Relaxed structures from a DFT study of an adlayer of NH2 on Al/Rh-terminated RhAl(110)

They can include metastable forms and reference structures, such as a clean host or a free molecule. Learned potentials proposed many of the starting structures, and made any amorphous part.

A slab (Al32H16N8Rh32), relaxed in rev-vdW-DF2 with the first 32 atoms held:
88
Lattice="10.3569 0 0 -3.4523 9.7646 0 0 0 22.5" pbc="T T F"
Rh 0.863 1.221 6
Al 3.452 1.221 6
Rh 6.042 1.221 6
Al 8.631 1.221 6
Al 0 3.662 6
Rh 2.589 3.662 6
Al 5.178 3.662 6
Rh 7.768 3.662 6
Rh -0.863 6.103 6
Al 1.726 6.103 6
Rh 4.315 6.103 6
Al 6.905 6.103 6
Al -1.726 8.544 6
Rh 0.863 8.544 6
Al 3.452 8.544 6
Rh 6.042 8.544 6
Al 0 0 8.114
Rh 2.589 0 8.114
Al 5.178 0 8.114
Rh 7.768 0 8.114
Rh -0.863 2.441 8.114
Al 1.726 2.441 8.114
Rh 4.315 2.441 8.114
Al 6.905 2.441 8.114
Al -1.726 4.882 8.114
Rh 0.863 4.882 8.114
Al 3.452 4.882 8.114
Rh 6.042 4.882 8.114
Rh -2.589 7.324 8.114
Al 0 7.324 8.114
Rh 2.589 7.324 8.114
Al 5.179 7.324 8.114
Rh 0.852 1.219 10.204
Al 3.453 1.241 10.23
Rh 6.03 1.219 10.204
Al 8.632 1.241 10.23
Al 0.001 3.682 10.23
Rh 2.578 3.66 10.204
Al 5.18 3.682 10.23
Rh 7.756 3.66 10.204
Rh -0.874 6.101 10.204
Al 1.727 6.123 10.23
Rh 4.304 6.101 10.204
Al 6.906 6.123 10.23
Rh 0.852 8.542 10.204
Rh 6.03 8.542 10.204
Al -1.725 8.564 10.23
Al 3.453 8.564 10.23
Rh 2.52 0.14 12.218
Rh 7.699 0.14 12.218
Rh 4.246 2.582 12.217
Rh 9.425 2.582 12.217
Rh 0.794 5.022 12.217
Rh 5.973 5.022 12.217
Rh 2.52 7.464 12.217
Rh 7.698 7.464 12.217
Al 5.134 0.032 12.463
Al 10.313 0.032 12.463
Al 1.682 2.473 12.463
Al 6.861 2.473 12.463
Al 3.408 4.914 12.463
Al 8.587 4.914 12.463
Al -0.044 7.355 12.463
Al 5.135 7.355 12.462
N 3.948 0.05 13.982
N 9.126 0.049 13.982
N 0.496 2.491 13.981
N 5.674 2.49 13.982
N 2.222 4.932 13.982
N 7.401 4.932 13.982
N -1.23 7.373 13.981
N 3.948 7.373 13.981
H 3.734 0.883 14.531
H 8.913 0.882 14.532
H 0.283 3.325 14.531
H 5.461 3.324 14.531
H 2.009 5.766 14.531
H 7.188 5.766 14.531
H -1.443 8.207 14.531
H 3.735 8.206 14.531
H 0.418 1.661 14.577
H 5.596 1.66 14.577
H 2.145 4.102 14.576
H 7.323 4.102 14.577
H -1.308 6.543 14.576
H 3.871 6.542 14.576
H 0.418 8.984 14.577
H 5.597 8.983 14.576

A slab (Al32H16N8Rh32), relaxed in rev-vdW-DF2 with the first 32 atoms held:
88
Lattice="10.3569 0 0 -3.4523 9.7646 0 0 0 22.5" pbc="T T F"
Rh 0.863 1.221 6
Al 3.452 1.221 6
Rh 6.042 1.221 6
Al 8.631 1.221 6
Al 0 3.662 6
Rh 2.589 3.662 6
Al 5.178 3.662 6
Rh 7.768 3.662 6
Rh -0.863 6.103 6
Al 1.726 6.103 6
Rh 4.315 6.103 6
Al 6.905 6.103 6
Al -1.726 8.544 6
Rh 0.863 8.544 6
Al 3.452 8.544 6
Rh 6.042 8.544 6
Al 0 0 8.114
Rh 2.589 0 8.114
Al 5.178 0 8.114
Rh 7.768 0 8.114
Rh -0.863 2.441 8.114
Al 1.726 2.441 8.114
Rh 4.315 2.441 8.114
Al 6.905 2.441 8.114
Al -1.726 4.882 8.114
Rh 0.863 4.882 8.114
Al 3.452 4.882 8.114
Rh 6.042 4.882 8.114
Rh -2.589 7.324 8.114
Al 0 7.324 8.114
Rh 2.589 7.324 8.114
Al 5.179 7.324 8.114
Rh 0.828 1.236 10.209
Al 3.454 1.234 10.227
Rh 6.067 1.193 10.209
Al 8.643 1.227 10.227
Rh 2.615 3.634 10.209
Al 0.002 3.675 10.227
Al 5.191 3.668 10.227
Rh 7.733 3.677 10.209
Rh -0.837 6.075 10.209
Al 1.738 6.109 10.227
Rh 4.28 6.118 10.209
Al 6.906 6.117 10.227
Rh 6.068 8.516 10.209
Al -1.714 8.55 10.227
Rh 0.828 8.56 10.208
Al 3.454 8.558 10.227
Rh 2.639 0.052 12.224
Rh 7.8 0.064 12.225
Rh -0.814 2.493 12.224
Rh 4.348 2.505 12.225
Rh 0.895 4.947 12.225
Rh 6.091 4.934 12.224
Rh -2.557 7.388 12.225
Rh 2.639 7.376 12.224
Al 1.71 2.434 12.432
Al 6.904 2.424 12.432
Al 3.451 4.865 12.432
Al 8.615 4.875 12.432
Al -0.001 7.306 12.432
Al 5.162 7.317 12.432
Al 6.904 9.747 12.431
Al 1.71 9.758 12.432
N 2.095 1.395 14.018
N 5.796 2.439 14.019
N -1.357 3.835 14.018
N 2.343 4.88 14.019
N 5.548 6.277 14.019
N -1.109 7.322 14.019
N 2.095 8.719 14.018
N 5.796 9.763 14.018
H 9.104 0.836 14.587
H 1.336 1.04 14.609
H 2.933 1.537 14.588
H 5.715 1.606 14.611
H 5.652 3.277 14.588
H 8.241 3.481 14.609
H -0.519 3.978 14.588
H 2.263 4.047 14.611
H 2.2 5.718 14.589
H 4.789 5.922 14.61
H 6.386 6.419 14.589
H -1.189 6.488 14.612
H -1.253 8.159 14.589
H 1.336 8.363 14.609
H 2.933 8.861 14.588
H 5.716 8.929 14.611

A slab (Al32H16N8Rh32), relaxed in rev-vdW-DF2 with the first 32 atoms held:
88
Lattice="10.3569 0 0 -3.4523 9.7646 0 0 0 22.5" pbc="T T F"
Rh 0.863 1.221 6
Al 3.452 1.221 6
Rh 6.042 1.221 6
Al 8.631 1.221 6
Al 0 3.662 6
Rh 2.589 3.662 6
Al 5.178 3.662 6
Rh 7.768 3.662 6
Rh -0.863 6.103 6
Al 1.726 6.103 6
Rh 4.315 6.103 6
Al 6.905 6.103 6
Al -1.726 8.544 6
Rh 0.863 8.544 6
Al 3.452 8.544 6
Rh 6.042 8.544 6
Al 0 0 8.114
Rh 2.589 0 8.114
Al 5.178 0 8.114
Rh 7.768 0 8.114
Rh -0.863 2.441 8.114
Al 1.726 2.441 8.114
Rh 4.315 2.441 8.114
Al 6.905 2.441 8.114
Al -1.726 4.882 8.114
Rh 0.863 4.882 8.114
Al 3.452 4.882 8.114
Rh 6.042 4.882 8.114
Rh -2.589 7.324 8.114
Al 0 7.324 8.114
Rh 2.589 7.324 8.114
Al 5.179 7.324 8.114
Rh 0.858 1.221 10.236
Rh 6.036 1.22 10.208
Al 8.619 1.203 10.239
Al 3.459 1.257 10.23
Al -0.029 3.642 10.245
Rh 2.578 3.676 10.221
Al 5.188 3.688 10.244
Rh 7.756 3.66 10.204
Rh -0.894 6.098 10.163
Al 1.702 6.084 10.221
Rh 4.313 6.109 10.206
Al 6.903 6.118 10.219
Al 3.439 8.53 10.231
Al -1.732 8.587 10.213
Rh 0.87 8.556 10.182
Rh 6.041 8.561 10.226
Rh 2.553 0.128 12.216
Rh 9.303 2.451 12.237
Rh 4.261 2.593 12.236
Rh 0.688 4.897 12.239
Rh 6.005 5.065 12.242
Rh 2.42 7.308 12.223
Rh -2.503 7.387 12.207
Rh 4.166 9.759 12.224
Al -0.049 7.299 12.255
Al 5.16 7.391 12.404
Al 6.83 2.417 12.455
Al 1.725 2.495 12.467
Al 3.473 4.943 12.452
Al 8.581 4.872 12.528
Al 1.667 9.731 12.463
Al 0.074 0.063 12.818
N 5.666 2.456 13.992
N 1.308 3.623 13.973
N 7.397 4.931 14.029
N 3.027 6.035 13.971
N 4.689 8.477 13.964
N 0.473 9.694 13.998
N 9.769 1.361 14.084
N -2.854 8.388 14.086
H 3.784 8.338 14.412
H 5.471 3.289 14.549
H 0.461 3.564 14.54
H 2.08 3.973 14.547
H 2.182 5.931 14.533
H 0.43 8.83 14.547
H 3.72 0.726 14.605
H 8.898 1.221 14.598
H 5.569 1.621 14.577
H 7.288 4.104 14.623
H 7.358 5.773 14.606
H 3.79 6.392 14.554
H -1.974 8.574 14.569
H 5.315 8.94 14.627
H 0.112 1.755 14.719
H 6.876 7.889 14.722

A slab (Al32H18N9Rh32), relaxed in rev-vdW-DF2 with the first 32 atoms held:
91
Lattice="10.3569 0 0 -3.4523 9.7646 0 0 0 22.5" pbc="T T F"
Rh 0.863 1.221 6
Al 3.452 1.221 6
Rh 6.042 1.221 6
Al 8.631 1.221 6
Al 0 3.662 6
Rh 2.589 3.662 6
Al 5.178 3.662 6
Rh 7.768 3.662 6
Rh -0.863 6.103 6
Al 1.726 6.103 6
Rh 4.315 6.103 6
Al 6.905 6.103 6
Al -1.726 8.544 6
Rh 0.863 8.544 6
Al 3.452 8.544 6
Rh 6.042 8.544 6
Al 0 0 8.114
Rh 2.589 0 8.114
Al 5.178 0 8.114
Rh 7.768 0 8.114
Rh -0.863 2.441 8.114
Al 1.726 2.441 8.114
Rh 4.315 2.441 8.114
Al 6.905 2.441 8.114
Al -1.726 4.882 8.114
Rh 0.863 4.882 8.114
Al 3.452 4.882 8.114
Rh 6.042 4.882 8.114
Rh -2.589 7.324 8.114
Al 0 7.324 8.114
Rh 2.589 7.324 8.114
Al 5.179 7.324 8.114
Rh 0.863 1.22 10.229
Rh 6.043 1.217 10.204
Al 8.627 1.205 10.237
Al 3.466 1.255 10.225
Rh 2.544 3.69 10.247
Al 5.186 3.684 10.234
Rh 7.762 3.65 10.195
Rh -0.871 6.095 10.218
Al 1.698 6.09 10.239
Rh 4.319 6.097 10.188
Al 6.9 6.117 10.193
Rh 0.87 8.549 10.194
Al 3.446 8.534 10.215
Al -1.728 8.589 10.202
Rh 6.024 8.57 10.19
Al -0.024 3.648 10.273
Rh 2.568 0.116 12.21
Rh 9.315 2.434 12.248
Rh 4.279 2.589 12.222
Rh 6.016 5.059 12.214
Rh 2.499 7.315 12.184
Rh -2.576 7.416 12.155
Rh 4.175 9.764 12.221
Al 1.731 2.459 12.433
Al 8.552 4.827 12.4
Rh 0.747 4.907 12.366
Al 3.506 4.947 12.443
Al -0.062 7.365 12.357
Al 5.175 7.407 12.39
Al 6.835 2.408 12.459
Al 1.683 9.717 12.475
Al 0.124 0.024 12.865
N 5.675 2.482 13.995
N 1.415 3.531 13.985
N 7.469 4.957 13.98
N 3.169 5.998 14.009
N 0.042 6.374 13.99
N 4.715 8.484 13.962
N 0.485 9.722 14.006
N 9.791 1.34 14.09
N -2.817 8.33 14.125
H 3.813 8.334 14.415
H 5.499 3.325 14.544
H 2.224 3.84 14.531
H 7.355 5.819 14.517
H -0.783 6.044 14.501
H 3.983 6.335 14.53
H 3.721 0.776 14.579
H 8.92 1.2 14.603
H 5.567 1.656 14.592
H 0.584 3.514 14.578
H 7.368 4.144 14.595
H 0.816 6.499 14.646
H -1.915 8.445 14.591
H 0.381 8.876 14.574
H 5.342 8.944 14.624
H 0.134 1.73 14.728
H 2.429 5.779 14.678
H 6.894 7.858 14.763

A slab (Al32H18N9Rh32), relaxed in rev-vdW-DF2 with the first 32 atoms held:
91
Lattice="10.3569 0 0 -3.4523 9.7646 0 0 0 22.5" pbc="T T F"
Rh 0.863 1.221 6
Al 3.452 1.221 6
Rh 6.042 1.221 6
Al 8.631 1.221 6
Al 0 3.662 6
Rh 2.589 3.662 6
Al 5.178 3.662 6
Rh 7.768 3.662 6
Rh -0.863 6.103 6
Al 1.726 6.103 6
Rh 4.315 6.103 6
Al 6.905 6.103 6
Al -1.726 8.544 6
Rh 0.863 8.544 6
Al 3.452 8.544 6
Rh 6.042 8.544 6
Al 0 0 8.114
Rh 2.589 0 8.114
Al 5.178 0 8.114
Rh 7.768 0 8.114
Rh -0.863 2.441 8.114
Al 1.726 2.441 8.114
Rh 4.315 2.441 8.114
Al 6.905 2.441 8.114
Al -1.726 4.882 8.114
Rh 0.863 4.882 8.114
Al 3.452 4.882 8.114
Rh 6.042 4.882 8.114
Rh -2.589 7.324 8.114
Al 0 7.324 8.114
Rh 2.589 7.324 8.114
Al 5.179 7.324 8.114
Rh 0.868 1.221 10.225
Al 3.463 1.244 10.214
Rh 6.056 1.213 10.191
Al 8.634 1.206 10.24
Rh 2.556 3.677 10.239
Rh 7.741 3.675 10.228
Rh -0.861 6.089 10.221
Al 1.696 6.083 10.192
Rh 4.356 6.075 10.214
Al 6.904 6.106 10.241
Al 3.461 8.55 10.167
Al -1.741 8.582 10.207
Rh 0.833 8.563 10.18
Rh 6.034 8.564 10.185
Al -0.012 3.646 10.28
Al 5.192 3.676 10.253
Rh 2.549 7.326 12.059
Rh 2.556 0.105 12.212
Rh 9.345 2.425 12.245
Rh 4.306 2.509 12.198
Rh -2.572 7.409 12.183
Rh 4.187 9.737 12.208
Al -0.057 7.356 12.346
Al 8.612 4.845 12.387
Rh 0.845 4.915 12.369
Al 3.445 4.936 12.377
Rh 6.025 4.997 12.371
Al 5.181 7.411 12.35
Al 1.68 9.714 12.431
Al 6.861 2.368 12.464
Al 1.757 2.453 12.469
Al 0.119 0.002 12.902
N 5.769 2.351 14.04
N 1.452 3.556 14.018
N 7.607 4.91 14.001
N 4.354 5.197 14.029
N 0.272 6.413 13.983
N 4.625 8.345 13.975
N 0.516 9.652 13.986
N 9.781 1.333 14.107
N -2.844 8.305 14.168
H 3.699 8.199 14.383
H 4.435 6.098 14.511
H 1.122 6.487 14.547
H 0.4 8.793 14.534
H 3.788 0.697 14.583
H 8.907 1.188 14.615
H 5.712 1.487 14.587
H 0.608 3.548 14.596
H 2.227 3.948 14.559
H 7.538 4.083 14.601
H 7.485 5.763 14.552
H -0.485 6.026 14.555
H 5.719 3.145 14.681
H 4.457 4.441 14.711
H -1.957 8.431 14.66
H 5.213 8.802 14.677
H 0.119 1.724 14.75
H 6.858 7.824 14.789

A slab (Al32H18N9Rh32), relaxed in rev-vdW-DF2 with the first 32 atoms held:
91
Lattice="10.3569 0 0 -3.4523 9.7646 0 0 0 22.5" pbc="T T F"
Rh 0.863 1.221 6
Al 3.452 1.221 6
Rh 6.042 1.221 6
Al 8.631 1.221 6
Al 0 3.662 6
Rh 2.589 3.662 6
Al 5.178 3.662 6
Rh 7.768 3.662 6
Rh -0.863 6.103 6
Al 1.726 6.103 6
Rh 4.315 6.103 6
Al 6.905 6.103 6
Al -1.726 8.544 6
Rh 0.863 8.544 6
Al 3.452 8.544 6
Rh 6.042 8.544 6
Al 0 0 8.114
Rh 2.589 0 8.114
Al 5.178 0 8.114
Rh 7.768 0 8.114
Rh -0.863 2.441 8.114
Al 1.726 2.441 8.114
Rh 4.315 2.441 8.114
Al 6.905 2.441 8.114
Al -1.726 4.882 8.114
Rh 0.863 4.882 8.114
Al 3.452 4.882 8.114
Rh 6.042 4.882 8.114
Rh -2.589 7.324 8.114
Al 0 7.324 8.114
Rh 2.589 7.324 8.114
Al 5.179 7.324 8.114
Rh 0.86 1.23 10.195
Rh 6.051 1.223 10.218
Al 8.602 1.216 10.222
Al 3.482 1.252 10.222
Rh 2.556 3.681 10.24
Al 5.201 3.673 10.243
Rh 7.759 3.655 10.213
Rh -0.86 6.089 10.228
Al 1.703 6.076 10.25
Rh 4.328 6.091 10.195
Al 6.909 6.116 10.205
Rh 0.874 8.537 10.192
Al 3.435 8.527 10.207
Al -1.722 8.58 10.187
Rh 6.016 8.566 10.194
Al -0.009 3.654 10.262
Rh 2.608 0.093 12.18
Rh 9.456 2.337 12.228
Rh 4.285 2.583 12.229
Rh 6.034 5.03 12.223
Rh 2.507 7.302 12.188
Rh -2.541 7.431 12.156
Rh 4.177 9.751 12.214
Rh 0.738 4.854 12.394
Al 3.502 4.93 12.443
Al 8.562 4.858 12.363
Al -0.036 7.336 12.384
Al 5.181 7.384 12.406
Al 0.022 0.047 12.454
Al 1.738 2.413 12.469
Al 1.694 9.724 12.492
Al 6.903 2.332 12.88
N 1.382 3.445 14.022
N 7.475 5.045 13.974
N 3.167 5.95 14.026
N 0.052 6.376 14.031
N 4.682 8.483 13.967
N -2.913 8.702 13.985
N 0.466 9.684 14.009
N 8.436 2.366 14.148
N 5.431 2.537 14.11
H 7.363 5.971 14.391
H 3.786 8.305 14.422
H -2.022 8.947 14.422
H -0.775 6.048 14.537
H 3.669 0.722 14.59
H 0.571 3.224 14.605
H 5.274 3.412 14.614
H 2.152 3.78 14.607
H 3.973 6.286 14.561
H 0.358 8.824 14.556
H 5.282 9.001 14.611
H 8.587 1.499 14.666
H 8.7 3.151 14.747
H 7.23 4.337 14.671
H 2.415 5.724 14.679
H 0.824 6.494 14.69
H 6.875 8.181 14.657
H 5.27 1.754 14.752

A slab (Al32H18N9Rh32), relaxed in rev-vdW-DF2 with the first 32 atoms held:
91
Lattice="10.3569 0 0 -3.4523 9.7646 0 0 0 22.5" pbc="T T F"
Rh 0.863 1.221 6
Al 3.452 1.221 6
Rh 6.042 1.221 6
Al 8.631 1.221 6
Al 0 3.662 6
Rh 2.589 3.662 6
Al 5.178 3.662 6
Rh 7.768 3.662 6
Rh -0.863 6.103 6
Al 1.726 6.103 6
Rh 4.315 6.103 6
Al 6.905 6.103 6
Al -1.726 8.544 6
Rh 0.863 8.544 6
Al 3.452 8.544 6
Rh 6.042 8.544 6
Al 0 0 8.114
Rh 2.589 0 8.114
Al 5.178 0 8.114
Rh 7.768 0 8.114
Rh -0.863 2.441 8.114
Al 1.726 2.441 8.114
Rh 4.315 2.441 8.114
Al 6.905 2.441 8.114
Al -1.726 4.882 8.114
Rh 0.863 4.882 8.114
Al 3.452 4.882 8.114
Rh 6.042 4.882 8.114
Rh -2.589 7.324 8.114
Al 0 7.324 8.114
Rh 2.589 7.324 8.114
Al 5.179 7.324 8.114
Rh 0.876 1.228 10.195
Rh 5.999 1.239 10.22
Al 8.614 1.196 10.209
Al -0.003 3.649 10.197
Rh 7.766 3.67 10.188
Rh -0.877 6.106 10.193
Al 1.71 6.086 10.219
Rh 4.305 6.102 10.239
Al 6.906 6.13 10.233
Al 3.428 8.519 10.204
Rh 6.049 8.546 10.193
Al -1.721 8.577 10.234
Rh 0.838 8.551 10.179
Al 3.458 1.252 10.254
Rh 2.637 3.662 10.286
Al 5.18 3.691 10.264
Rh 9.379 2.435 12.171
Rh 0.687 4.881 12.189
Rh 5.99 5.035 12.234
Rh 2.373 7.375 12.202
Rh -2.649 7.49 12.225
Rh 4.166 9.719 12.176
Rh 2.531 0.177 12.251
Al 6.967 2.431 12.335
Al 1.704 2.508 12.426
Rh 4.428 2.533 12.378
Al 8.553 4.859 12.439
Al -0.097 7.296 12.424
Al 1.635 9.731 12.422
Al -0.001 0.071 12.456
Al 5.182 7.377 12.469
Al 3.343 5.12 12.704
N 9.908 1.155 13.983
N 6.039 2.096 13.951
N 1.143 3.624 13.954
N 3.833 3.764 13.972
N 7.4 4.874 13.993
N -1.23 7.341 13.981
N 4.75 8.508 13.966
N 0.505 9.751 13.988
N 2.743 6.38 14.103
H 6.12 1.152 14.346
H 0.218 3.45 14.35
H 9.048 1.086 14.529
H 4.668 4.102 14.459
H -1.422 8.171 14.543
H 3.903 8.447 14.531
H 0.404 8.897 14.544
H 5.517 8.886 14.529
H 3.869 0.802 14.595
H 0.308 1.504 14.578
H 3.228 3.286 14.643
H 7.356 4.032 14.572
H 1.679 4.191 14.613
H 7.219 5.697 14.569
H 1.862 6.271 14.606
H -1.332 6.502 14.557
H 5.812 2.737 14.714
H 3.453 6.74 14.744

A slab (Al32H20N10Rh32), relaxed in rev-vdW-DF2 with the first 32 atoms held:
94
Lattice="10.3569 0 0 -3.4523 9.7646 0 0 0 22.5" pbc="T T F"
Rh 0.863 1.221 6
Al 3.452 1.221 6
Rh 6.042 1.221 6
Al 8.631 1.221 6
Al 0 3.662 6
Rh 2.589 3.662 6
Al 5.178 3.662 6
Rh 7.768 3.662 6
Rh -0.863 6.103 6
Al 1.726 6.103 6
Rh 4.315 6.103 6
Al 6.905 6.103 6
Al -1.726 8.544 6
Rh 0.863 8.544 6
Al 3.452 8.544 6
Rh 6.042 8.544 6
Al 0 0 8.114
Rh 2.589 0 8.114
Al 5.178 0 8.114
Rh 7.768 0 8.114
Rh -0.863 2.441 8.114
Al 1.726 2.441 8.114
Rh 4.315 2.441 8.114
Al 6.905 2.441 8.114
Al -1.726 4.882 8.114
Rh 0.863 4.882 8.114
Al 3.452 4.882 8.114
Rh 6.042 4.882 8.114
Rh -2.589 7.324 8.114
Al 0 7.324 8.114
Rh 2.589 7.324 8.114
Al 5.179 7.324 8.114
Rh 0.875 1.208 10.186
Al 3.461 1.231 10.247
Al 8.615 1.219 10.182
Rh 5.976 1.258 10.241
Al -0.035 3.654 10.205
Rh 2.6 3.66 10.213
Rh 7.785 3.659 10.213
Rh -0.928 6.14 10.241
Al 1.71 6.101 10.182
Rh 4.327 6.091 10.186
Al 6.913 6.113 10.247
Rh 0.881 8.541 10.213
Al 3.417 8.537 10.205
Rh 6.052 8.543 10.213
Al 5.183 3.668 10.255
Al -1.721 8.55 10.255
Rh 0.829 4.836 12.147
Rh 4.282 9.719 12.146
Rh 2.572 0.083 12.216
Rh 9.397 2.398 12.196
Rh 6.025 4.966 12.216
Rh 2.492 7.28 12.196
Al 0.052 0.069 12.421
Al 6.892 2.43 12.377
Al 1.68 2.478 12.363
Rh 4.26 2.506 12.36
Al 3.505 4.951 12.421
Al -0.013 7.312 12.377
Al 5.132 7.36 12.363
Rh 7.712 7.388 12.36
Al -1.637 4.717 12.839
Al 1.815 9.599 12.839
N -0.362 1.105 14.004
N 5.755 2.412 13.957
N 2.631 2.748 13.999
N 3.09 5.987 14.004
N -1.15 7.293 13.957
N 6.082 7.63 13.999
N -0.091 4.726 14.127
N 7.274 4.804 14.094
N 3.362 9.61 14.126
N 0.37 9.686 14.094
H 5.508 3.291 14.414
H -1.396 8.171 14.414
H 2.645 3.647 14.49
H 6.097 8.53 14.489
H 9.155 0.985 14.574
H 0.394 1.475 14.59
H 5.596 1.642 14.611
H 0.121 3.823 14.556
H 7.228 3.945 14.65
H 2.249 5.867 14.573
H 3.845 6.358 14.59
H -1.308 6.523 14.61
H 3.573 8.707 14.556
H 2.756 1.999 14.682
H 6.209 6.883 14.684
H 0.323 8.826 14.65
H 7.113 0.587 14.764
H 3.831 0.7 14.756
H 0.209 5.467 14.765
H 7.283 5.583 14.755

A slab (Al32H20N10Rh32), relaxed in rev-vdW-DF2 with the first 32 atoms held:
94
Lattice="10.3569 0 0 -3.4523 9.7646 0 0 0 22.5" pbc="T T F"
Rh 0.863 1.221 6
Al 3.452 1.221 6
Rh 6.042 1.221 6
Al 8.631 1.221 6
Al 0 3.662 6
Rh 2.589 3.662 6
Al 5.178 3.662 6
Rh 7.768 3.662 6
Rh -0.863 6.103 6
Al 1.726 6.103 6
Rh 4.315 6.103 6
Al 6.905 6.103 6
Al -1.726 8.544 6
Rh 0.863 8.544 6
Al 3.452 8.544 6
Rh 6.042 8.544 6
Al 0 0 8.114
Rh 2.589 0 8.114
Al 5.178 0 8.114
Rh 7.768 0 8.114
Rh -0.863 2.441 8.114
Al 1.726 2.441 8.114
Rh 4.315 2.441 8.114
Al 6.905 2.441 8.114
Al -1.726 4.882 8.114
Rh 0.863 4.882 8.114
Al 3.452 4.882 8.114
Rh 6.042 4.882 8.114
Rh -2.589 7.324 8.114
Al 0 7.324 8.114
Rh 2.589 7.324 8.114
Al 5.179 7.324 8.114
Rh 0.83 1.238 10.182
Al 8.6 1.201 10.224
Al 3.475 1.252 10.208
Al -0.037 3.661 10.189
Rh 2.598 3.657 10.205
Rh 7.762 3.669 10.246
Rh -0.877 6.103 10.19
Al 1.724 6.101 10.186
Rh 4.331 6.095 10.201
Al 6.918 6.096 10.223
Rh 0.888 8.544 10.192
Al 3.433 8.526 10.224
Rh 6.045 8.532 10.195
Al -1.729 8.55 10.178
Rh 6.025 1.26 10.276
Al 5.194 3.663 10.281
Rh 2.617 0.029 12.084
Rh 0.832 4.835 12.14
Rh 9.497 2.366 12.19
Rh 6.009 5.012 12.239
Rh 2.455 7.267 12.202
Rh -2.6 7.423 12.171
Rh 4.207 9.716 12.198
Al 1.637 2.459 12.391
Rh 4.236 2.484 12.37
Al 3.486 4.925 12.405
Al -0.028 7.334 12.388
Al 5.229 7.379 12.475
Al 0.064 0.031 12.649
Al 1.699 9.664 12.694
Al -1.648 4.857 12.753
Al 6.984 2.264 12.853
N -1.172 7.458 13.944
N 2.69 2.485 13.978
N 7.243 4.963 14.027
N 3.04 5.9 13.984
N 4.697 8.45 13.987
N 8.485 2.339 14.117
N 5.531 2.467 14.065
N -0.125 4.835 14.087
H -1.344 8.389 14.337
N 0.337 0.122 14.524
H 2.946 1.656 14.526
H 5.339 3.356 14.531
H 2.198 5.724 14.534
H 7.09 5.862 14.487
H 3.809 8.332 14.479
H 8.793 1.466 14.556
H 2.808 3.325 14.553
H 0.139 3.964 14.552
H 3.769 6.298 14.584
H 5.375 8.944 14.582
N 1.455 9.499 14.578
H 5.208 1.683 14.652
H 7.064 4.223 14.711
H 0.138 5.62 14.687
H -1.356 6.759 14.668
H 8.705 3.108 14.754
H 0.847 8.736 14.885
H 0.669 0.985 14.96
H -2.953 9.108 15.164
H 2.25 9.535 15.223

A slab (Al32H20N10Rh32), relaxed in rev-vdW-DF2 with the first 32 atoms held:
94
Lattice="10.3569 0 0 -3.4523 9.7646 0 0 0 22.5" pbc="T T F"
Rh 0.863 1.221 6
Al 3.452 1.221 6
Rh 6.042 1.221 6
Al 8.631 1.221 6
Al 0 3.662 6
Rh 2.589 3.662 6
Al 5.178 3.662 6
Rh 7.768 3.662 6
Rh -0.863 6.103 6
Al 1.726 6.103 6
Rh 4.315 6.103 6
Al 6.905 6.103 6
Al -1.726 8.544 6
Rh 0.863 8.544 6
Al 3.452 8.544 6
Rh 6.042 8.544 6
Al 0 0 8.114
Rh 2.589 0 8.114
Al 5.178 0 8.114
Rh 7.768 0 8.114
Rh -0.863 2.441 8.114
Al 1.726 2.441 8.114
Rh 4.315 2.441 8.114
Al 6.905 2.441 8.114
Al -1.726 4.882 8.114
Rh 0.863 4.882 8.114
Al 3.452 4.882 8.114
Rh 6.042 4.882 8.114
Rh -2.589 7.324 8.114
Al 0 7.324 8.114
Rh 2.589 7.324 8.114
Al 5.179 7.324 8.114
Rh 0.858 1.212 10.183
Al 3.445 1.225 10.178
Rh 6.037 1.214 10.208
Al 8.594 1.199 10.231
Al -0.024 3.66 10.206
Rh 2.577 3.686 10.184
Al 5.183 3.704 10.187
Rh 7.768 3.667 10.174
Rh -0.852 6.108 10.194
Al 1.735 6.097 10.223
Al 6.925 6.13 10.229
Rh 0.866 8.53 10.198
Al -1.714 8.567 10.221
Rh 4.316 6.109 10.276
Al 3.44 8.531 10.279
Rh 5.984 8.553 10.28
Rh 4.338 2.502 12.121
Rh 2.562 0.172 12.198
Rh 9.41 2.415 12.163
Rh 0.745 4.881 12.181
Rh 6.163 4.885 12.196
Rh 2.443 7.323 12.241
Rh -2.583 7.452 12.209
Al 0.044 0.027 12.434
Rh 7.625 0.069 12.378
Al 1.709 2.505 12.368
Al 6.86 2.519 12.416
Al 1.642 9.703 12.388
Al -0.049 7.264 12.487
Al 3.512 4.84 12.722
Al 8.63 4.777 12.796
Al 5.326 7.269 12.767
N 1.265 3.595 13.931
N 4.025 0.082 13.975
N -0.257 1.119 13.976
N 6.913 1.463 14.003
N 2.921 6.177 14.02
N -1.243 7.451 13.994
N 4.771 8.597 14.018
N 4.049 3.413 14.066
N 5.789 5.879 14.089
H 0.347 3.467 14.364
H 3.9 0.942 14.51
H 6.086 1.094 14.483
H 0.565 1.471 14.474
H 4.969 3.431 14.511
H 2.023 6.039 14.483
H -1.426 8.334 14.472
H 1.891 4.04 14.605
H 6.699 5.948 14.556
H -1.504 6.657 14.598
H 3.92 8.486 14.572
H 5.518 8.95 14.624
H 0.447 9.033 14.585
H 9.345 1.014 14.654
H 7.669 1.564 14.685
H 3.395 2.918 14.677
N 8.609 4.697 14.699
H 5.152 5.383 14.718
H 3.574 6.576 14.699
H 7.927 4.08 15.144
H -0.918 4.737 15.293
